Relaxed crystal structures

GdCd11O7NS4 (P1), relaxed in r2SCAN:
{"group": "P1", "cell": {"a": 6.503, "b": 11.414, "c": 6.521, "alpha": 89.31, "beta": 109.25, "gamma": 90.56}, "sites": [["Gd", "1a", 0.4897, 0.4255, 0.4924], ["Cd", "1a", -0.0023, 0.0803, -0.0009], ["Cd", "1a", 0.0002, 0.9257, 0.4982], ["Cd", "1a", 0.5009, 0.5805, 0.001], ["Cd", "1a", 0.0667, 0.2232, 0.5065], ["Cd", "1a", 0.0557, 0.7745, 0.0065], ["Cd", "1a", 0.5559, 0.7371, 0.5052], ["Cd", "1a", 0.5408, 0.2645, -0.0116], ["Cd", "1a", 0.0435, 0.3888, 0.0286], ["Cd", "1a", 0.0556, 0.6152, 0.5386], ["Cd", "1a", 0.5563, 0.895, 0.0417], ["Cd", "1a", 0.5568, 0.1108, 0.5471], ["N", "1a", 0.4153, 0.2653, 0.6338], ["O", "1a", 0.4127, 0.7378, 0.144], ["O", "1a", 0.9131, 0.763, 0.6441], ["O", "1a", 0.9045, 0.2382, 0.1417], ["O", "1a", 0.4045, 0.4164, 0.1361], ["O", "1a", 0.4131, 0.587, 0.6409], ["O", "1a", 0.9111, 0.9158, 0.1399], ["O", "1a", 0.9107, 0.0818, 0.6399], ["S", "1a", 0.4104, 0.0831, 0.139], ["S", "1a", 0.4113, 0.9112, 0.6358], ["S", "1a", 0.9161, 0.5865, 0.1314], ["S", "1a", 0.9268, 0.4152, 0.6266]]}

NaGdCd10O8S4 (P1), relaxed in r2SCAN:
{"group": "P1", "cell": {"a": 6.452, "b": 11.493, "c": 6.476, "alpha": 90.16, "beta": 107.96, "gamma": 89.8}, "sites": [["Gd", "1a", 0.4906, 0.4196, 0.4942], ["Cd", "1a", -0.0022, 0.0789, -0.0009], ["Cd", "1a", -0.0066, 0.9198, 0.4994], ["Cd", "1a", 0.5042, 0.5836, 0.0015], ["Na", "1a", 0.0662, 0.2071, 0.4923], ["Cd", "1a", 0.0536, 0.7742, 0.0022], ["Cd", "1a", 0.5525, 0.7349, 0.5063], ["Cd", "1a", 0.5606, 0.2674, 0.0079], ["Cd", "1a", 0.0452, 0.3897, 0.0117], ["Cd", "1a", 0.0506, 0.6088, 0.5344], ["Cd", "1a", 0.5563, 0.8985, 0.0484], ["Cd", "1a", 0.5646, 0.1009, 0.553], ["O", "1a", 0.4386, 0.2639, 0.6472], ["O", "1a", 0.4128, 0.7414, 0.1451], ["O", "1a", 0.909, 0.7582, 0.6421], ["O", "1a", 0.9101, 0.2422, 0.1243], ["O", "1a", 0.4096, 0.4188, 0.1367], ["O", "1a", 0.4145, 0.5826, 0.6384], ["O", "1a", 0.9109, 0.9159, 0.1417], ["O", "1a", 0.9082, 0.0723, 0.6487], ["S", "1a", 0.4118, 0.0909, 0.1449], ["S", "1a", 0.4054, 0.9104, 0.6417], ["S", "1a", 0.9183, 0.5875, 0.1246], ["S", "1a", 0.9286, 0.4109, 0.6097]]}

GdCd11AsO8S3 (P1), relaxed in r2SCAN:
{"group": "P1", "cell": {"a": 6.426, "b": 11.545, "c": 6.5, "alpha": 89.32, "beta": 108.69, "gamma": 89.45}, "sites": [["Gd", "1a", 0.3949, 0.4232, 0.4649], ["Cd", "1a", 0.0075, 0.0785, -0.0023], ["Cd", "1a", -0.0002, 0.9221, 0.4958], ["Cd", "1a", 0.5218, 0.5791, 0.0118], ["Cd", "1a", 0.0258, 0.2228, 0.4932], ["Cd", "1a", 0.0672, 0.7744, 0.0085], ["Cd", "1a", 0.5555, 0.7299, 0.5127], ["Cd", "1a", 0.5553, 0.2718, 0.0032], ["Cd", "1a", 0.0227, 0.3906, -0.0218], ["Cd", "1a", 0.0398, 0.6126, 0.5532], ["Cd", "1a", 0.5661, 0.8937, 0.0476], ["Cd", "1a", 0.5506, 0.1034, 0.545], ["O", "1a", 0.3995, 0.2579, 0.636], ["O", "1a", 0.429, 0.7386, 0.1504], ["O", "1a", 0.9115, 0.7679, 0.6486], ["O", "1a", 0.9149, 0.2385, 0.1282], ["O", "1a", 0.393, 0.4171, 0.1225], ["O", "1a", 0.4082, 0.5852, 0.6468], ["O", "1a", 0.9218, 0.9178, 0.1396], ["O", "1a", 0.9073, 0.0772, 0.6394], ["S", "1a", 0.4236, 0.0881, 0.1369], ["S", "1a", 0.4138, 0.9107, 0.6404], ["S", "1a", 0.9411, 0.5887, 0.1362], ["As", "1a", 0.862, 0.415, 0.5721]]}

NaGdCd10O8S4 (P1), relaxed in r2SCAN:
{"group": "P1", "cell": {"a": 6.837, "b": 10.479, "c": 6.962, "alpha": 106.36, "beta": 116.93, "gamma": 96.92}, "sites": [["Gd", "1a", 0.0635, 0.1727, 0.4163], ["Na", "1a", 0.0475, 0.6036, 0.5434], ["Cd", "1a", -0.0413, 0.0192, -0.1215], ["Cd", "1a", -0.0217, 0.8545, 0.4287], ["Cd", "1a", 0.4288, 0.5362, -0.107], ["Cd", "1a", 0.5879, 0.4232, 0.5396], ["Cd", "1a", 0.0737, 0.7714, 0.0132], ["Cd", "1a", 0.5254, 0.6931, 0.4282], ["Cd", "1a", 0.5851, 0.2841, 0.034], ["Cd", "1a", 0.1164, 0.4169, 0.1206], ["Cd", "1a", 0.5495, 0.9001, 0.006], ["Cd", "1a", 0.6164, 0.1242, 0.5632], ["O", "1a", 0.437, 0.2715, 0.6669], ["O", "1a", 0.4067, 0.7391, 0.0847], ["O", "1a", 0.9054, 0.7824, 0.6662], ["O", "1a", 0.9085, 0.2291, 0.0965], ["O", "1a", 0.4775, 0.4595, 0.1901], ["O", "1a", 0.3579, 0.5455, 0.5425], ["O", "1a", 0.9294, 0.9479, 0.1473], ["O", "1a", 0.9106, 0.057, 0.5661], ["S", "1a", 0.4034, 0.108, 0.1413], ["S", "1a", 0.4247, 0.9105, 0.6063], ["S", "1a", 0.8768, 0.6037, 0.1108], ["S", "1a", 0.9717, 0.3883, 0.6781]]}

Cd3O2S (Cc), no spin, relaxed in r2SCAN:
{"group": "Cc", "cell": {"a": 6.492, "b": 11.372, "c": 6.448, "beta": 108.74}, "sites": [["Cd", "4a", 0, 0.0804, 0], ["Cd", "4a", 0.056, 0.2264, 0.5058], ["Cd", "4a", 0.0569, 0.3956, 0.0426], ["O", "4a", 0.4101, 0.4185, 0.1387], ["O", "4a", 0.4115, 0.2587, 0.6425], ["S", "4a", 0.4111, 0.0903, 0.1324]]}

GdAgCd10O8S4 (P1), relaxed in r2SCAN:
{"group": "P1", "cell": {"a": 6.707, "b": 10.282, "c": 7.032, "alpha": 108.53, "beta": 114.76, "gamma": 94.03}, "sites": [["Gd", "1a", 0.0823, 0.1722, 0.4077], ["Ag", "1a", 0.0668, 0.5803, 0.5155], ["Cd", "1a", -0.0628, 0.0265, -0.1253], ["Cd", "1a", 0.0059, 0.8687, 0.4475], ["Cd", "1a", 0.4543, 0.534, -0.0812], ["Cd", "1a", 0.5699, 0.4505, 0.5226], ["Cd", "1a", 0.046, 0.7577, -0.0266], ["Cd", "1a", 0.5217, 0.7254, 0.431], ["Cd", "1a", 0.5471, 0.2524, 0.0001], ["Cd", "1a", 0.0729, 0.3962, 0.0478], ["Cd", "1a", 0.5404, 0.8623, -0.0387], ["Cd", "1a", 0.6323, 0.1495, 0.5418], ["O", "1a", 0.4414, 0.3065, 0.673], ["O", "1a", 0.396, 0.7365, 0.096], ["O", "1a", 0.8958, 0.7982, 0.6609], ["O", "1a", 0.9042, 0.2334, 0.1023], ["O", "1a", 0.4368, 0.4422, 0.1723], ["O", "1a", 0.4656, 0.6388, 0.667], ["O", "1a", 0.9176, 0.942, 0.1457], ["O", "1a", 0.9494, 0.088, 0.5981], ["S", "1a", 0.3786, 0.0913, 0.1334], ["S", "1a", 0.4426, 0.9658, 0.6375], ["S", "1a", 0.9018, 0.6107, 0.1473], ["S", "1a", 0.9575, 0.4042, 0.6474]]}

NaGdCd10O8S4 (P1), relaxed in r2SCAN:
{"group": "P1", "cell": {"a": 6.52, "b": 11.333, "c": 6.481, "alpha": 90.86, "beta": 108.36, "gamma": 89.27}, "sites": [["Gd", "1a", 0.0887, 0.2094, 0.4935], ["Na", "1a", 0.4542, 0.5827, -0.0092], ["Cd", "1a", 0.0041, 0.0709, -0.0042], ["Cd", "1a", 0.0072, 0.9016, 0.4946], ["Cd", "1a", 0.0548, 0.5986, 0.5236], ["Cd", "1a", 0.5127, 0.4276, 0.5041], ["Cd", "1a", 0.045, 0.7632, 0.0054], ["Cd", "1a", 0.5456, 0.728, 0.5005], ["Cd", "1a", 0.5637, 0.2811, 0.0167], ["Cd", "1a", 0.0573, 0.4019, 0.0414], ["Cd", "1a", 0.5484, 0.895, 0.0491], ["Cd", "1a", 0.5814, 0.1039, 0.5475], ["O", "1a", 0.4275, 0.2592, 0.652], ["O", "1a", 0.3943, 0.7535, 0.1497], ["O", "1a", 0.9059, 0.7532, 0.6406], ["O", "1a", 0.9184, 0.2381, 0.1457], ["O", "1a", 0.4033, 0.4118, 0.1524], ["O", "1a", 0.4025, 0.5851, 0.6259], ["O", "1a", 0.9025, 0.9193, 0.1389], ["O", "1a", 0.9293, 0.0788, 0.6375], ["S", "1a", 0.4096, 0.0979, 0.1423], ["S", "1a", 0.4144, 0.921, 0.6409], ["S", "1a", 0.8832, 0.5873, 0.1228], ["S", "1a", 0.9213, 0.3996, 0.63]]}

NaGdCd10O8S4 (P1), relaxed in HSEsol:
{"group": "P1", "cell": {"a": 6.444, "b": 11.244, "c": 6.408, "alpha": 90.84, "beta": 107.96, "gamma": 89.25}, "sites": [["Gd", "1a", 0.0877, 0.2102, 0.4922], ["Na", "1a", 0.4542, 0.582, -0.0087], ["Cd", "1a", 0.0039, 0.0709, -0.0042], ["Cd", "1a", 0.0083, 0.9024, 0.4946], ["Cd", "1a", 0.0559, 0.5992, 0.5242], ["Cd", "1a", 0.5132, 0.4273, 0.5032], ["Cd", "1a", 0.0455, 0.7627, 0.0057], ["Cd", "1a", 0.5469, 0.7286, 0.5006], ["Cd", "1a", 0.5614, 0.279, 0.0154], ["Cd", "1a", 0.0556, 0.4022, 0.0403], ["Cd", "1a", 0.5484, 0.895, 0.0483], ["Cd", "1a", 0.5799, 0.1032, 0.5468], ["O", "1a", 0.4276, 0.259, 0.6514], ["O", "1a", 0.3944, 0.7542, 0.1507], ["O", "1a", 0.9072, 0.754, 0.6408], ["O", "1a", 0.9166, 0.2381, 0.1439], ["O", "1a", 0.4015, 0.4093, 0.1527], ["O", "1a", 0.4031, 0.5852, 0.6235], ["O", "1a", 0.9025, 0.9192, 0.139], ["O", "1a", 0.9279, 0.0792, 0.6375], ["S", "1a", 0.4085, 0.0967, 0.1427], ["S", "1a", 0.4144, 0.9207, 0.6412], ["S", "1a", 0.8843, 0.5874, 0.1246], ["S", "1a", 0.9213, 0.4012, 0.6299]]}

LiGdCd10O8S4 (P1), relaxed in r2SCAN:
{"group": "P1", "cell": {"a": 6.738, "b": 10.773, "c": 6.472, "alpha": 89.83, "beta": 114.1, "gamma": 88.9}, "sites": [["Gd", "1a", 0.1512, 0.1913, 0.579], ["Li", "1a", 0.4658, 0.5981, 0.0033], ["Cd", "1a", 0.03, 0.059, 0.0431], ["Cd", "1a", -0.0197, 0.8922, 0.493], ["Cd", "1a", 0.0467, 0.5835, 0.5359], ["Cd", "1a", 0.5373, 0.4548, 0.5471], ["Cd", "1a", 0.0249, 0.7428, 0.0019], ["Cd", "1a", 0.5121, 0.7399, 0.4841], ["Cd", "1a", 0.6403, 0.3202, 0.0718], ["Cd", "1a", 0.1218, 0.3845, 0.0843], ["Cd", "1a", 0.5228, 0.9, 0.0086], ["Cd", "1a", 0.6131, 0.1374, 0.5386], ["O", "1a", 0.4733, 0.2772, 0.6899], ["O", "1a", 0.3784, 0.7496, 0.1137], ["O", "1a", 0.8741, 0.7386, 0.6261], ["O", "1a", 0.9763, 0.2292, 0.2129], ["O", "1a", 0.4448, 0.4467, 0.1777], ["O", "1a", 0.3954, 0.6056, 0.6636], ["O", "1a", 0.8808, 0.9013, 0.1248], ["O", "1a", 0.9382, 0.0632, 0.6702], ["S", "1a", 0.422, 0.1202, 0.1124], ["S", "1a", 0.3788, 0.9495, 0.586], ["S", "1a", 0.8694, 0.5578, 0.1161], ["S", "1a", 0.9294, 0.3818, 0.6565]]}

NaGdCd10O8S4 (P1), relaxed in r2SCAN:
{"group": "P1", "cell": {"a": 6.631, "b": 13.16, "c": 7.604, "alpha": 106.48, "beta": 73.21, "gamma": 58.27}, "sites": [["Gd", "1a", 0.386, 0.2244, 0.4894], ["Na", "1a", 0.7814, 0.8264, 0.4938], ["Cd", "1a", 0.4249, 0.7096, 0.5007], ["Cd", "1a", 0.0843, 0.0354, -0.0076], ["Cd", "1a", 0.0776, 0.5452, 0.0085], ["Cd", "1a", 0.7696, 0.3424, 0.5006], ["Cd", "1a", 0.8344, 0.8562, -0.0036], ["Cd", "1a", 0.8071, 0.365, 0.0124], ["Cd", "1a", 0.4175, 0.1803, 0.0091], ["Cd", "1a", 0.4103, 0.693, 0.0441], ["Cd", "1a", 0.1163, 0.5553, 0.5445], ["Cd", "1a", 0.1088, 0.0426, 0.5426], ["O", "1a", 0.0201, 0.2463, 0.6432], ["O", "1a", 0.0435, 0.7441, 0.6441], ["O", "1a", 0.0306, 0.73, 0.1225], ["O", "1a", 0.0095, 0.2344, 0.1406], ["O", "1a", 0.6766, 0.0784, 0.1376], ["O", "1a", 0.6988, 0.5701, 0.1356], ["O", "1a", 0.3537, 0.4053, 0.6388], ["O", "1a", 0.3332, 0.9086, 0.6437], ["S", "1a", 0.3712, 0.908, 0.1328], ["S", "1a", 0.3686, 0.3999, 0.1356], ["S", "1a", 0.6853, 0.0661, 0.6122], ["S", "1a", 0.711, 0.5597, 0.6303]]}
